Relaxed surfaces of CaRu47Re8 (P-6m2)

Miller indices refer to the conventional cell with roughly a = 5.4 Å, c = 30.1 Å. A slab's termination, or an adsorbate's site, needn't be the most stable one. Unless it was free, the lattice is the bulk crystal's, which may come from another functional.

A (0001) slab with Ca2Re8Ru44 beyond the crystal's formula (Ca3Re16Ru91), relaxed in r2SCAN:
110
Lattice="5.4365 0 0 -2.7182 4.7081 0 0 0 75.3377" pbc="T T F"
Ca 0 0 7.484
Ru 1.39 0.802 9.817
Ru 4.047 0.802 9.817
Re 0 3.139 9.835
Ru 2.718 3.104 9.817
Re 0 0 11.847
Ru -1.346 2.362 11.909
Ru 1.346 2.362 11.909
Ru 0 4.692 11.909
Re 0 3.139 14.036
Ru 1.354 0.781 14.059
Ru 4.083 0.781 14.059
Ru 2.718 3.145 14.059
Re 0 0 16.18
Ru -1.347 2.361 16.213
Ru 1.347 2.361 16.213
Ru 0 4.695 16.213
Ru 1.358 0.784 18.34
Ru 4.079 0.784 18.34
Ru 0 3.139 18.325
Ru 2.718 3.14 18.34
Ru 0 0 20.454
Ru -1.35 2.359 20.467
Ru 1.35 2.359 20.467
Ru 0 4.698 20.467
Ru 1.354 0.782 22.59
Ru 4.082 0.782 22.59
Ru 0 3.139 22.592
Ru 2.718 3.144 22.59
Ru 0 0 24.727
Ru -1.35 2.359 24.71
Ru 1.35 2.359 24.71
Ru 0 4.698 24.71
Ru 1.359 0.785 26.839
Ru 4.077 0.785 26.839
Ru 2.718 3.139 26.839
Ru 0 3.139 26.855
Re 0 0 29.01
Ru -1.348 2.36 28.965
Ru 1.348 2.36 28.965
Ru 0 4.695 28.965
Ru 1.36 0.785 31.11
Ru 4.076 0.785 31.11
Ru 2.718 3.137 31.11
Re 0 3.139 31.175
Re 0 0 33.307
Ru -1.351 2.359 33.26
Ru 1.351 2.359 33.26
Ru 0 4.698 33.26
Ru 1.381 0.797 35.363
Ru 4.055 0.797 35.363
Ru 2.718 3.113 35.363
Re 0 3.139 35.575
Ca 0 0 37.669
Ru 2.718 0.019 37.669
Ru 1.376 2.345 37.669
Ru 4.061 2.345 37.669
Re 0 3.139 39.762
Ru 1.381 0.797 39.975
Ru 4.055 0.797 39.975
Ru 2.718 3.113 39.975
Re 0 0 42.03
Ru -1.351 2.359 42.078
Ru 1.351 2.359 42.078
Ru 0 4.698 42.078
Ru 1.36 0.785 44.228
Ru 4.076 0.785 44.228
Re 0 3.139 44.163
Ru 2.718 3.137 44.228
Re 0 0 46.328
Ru -1.348 2.36 46.372
Ru 1.348 2.36 46.372
Ru 0 4.695 46.372
Ru 1.359 0.785 48.498
Ru 4.077 0.785 48.498
Ru 0 3.139 48.483
Ru 2.718 3.139 48.498
Ru 0 0 50.61
Ru -1.35 2.359 50.628
Ru 1.35 2.359 50.628
Ru 0 4.698 50.628
Ru 1.354 0.782 52.747
Ru 4.082 0.782 52.747
Ru 0 3.139 52.746
Ru 2.718 3.144 52.747
Ru 0 0 54.883
Ru -1.35 2.359 54.871
Ru 1.35 2.359 54.871
Ru 0 4.698 54.871
Ru 1.358 0.784 56.998
Ru 4.079 0.784 56.998
Ru 0 3.139 57.013
Ru 2.718 3.14 56.998
Ru -1.347 2.361 59.125
Ru 1.347 2.361 59.125
Ru 0 4.695 59.125
Re 0 0 59.158
Ru 1.354 0.781 61.279
Ru 4.083 0.781 61.279
Re 0 3.139 61.301
Ru 2.718 3.145 61.279
Ru -1.346 2.362 63.429
Ru 1.346 2.362 63.429
Ru 0 4.692 63.429
Re 0 0 63.491
Ru 1.39 0.802 65.52
Ru 4.047 0.802 65.52
Re 0 3.139 65.503
Ru 2.718 3.104 65.52
Ca 0 0 67.854
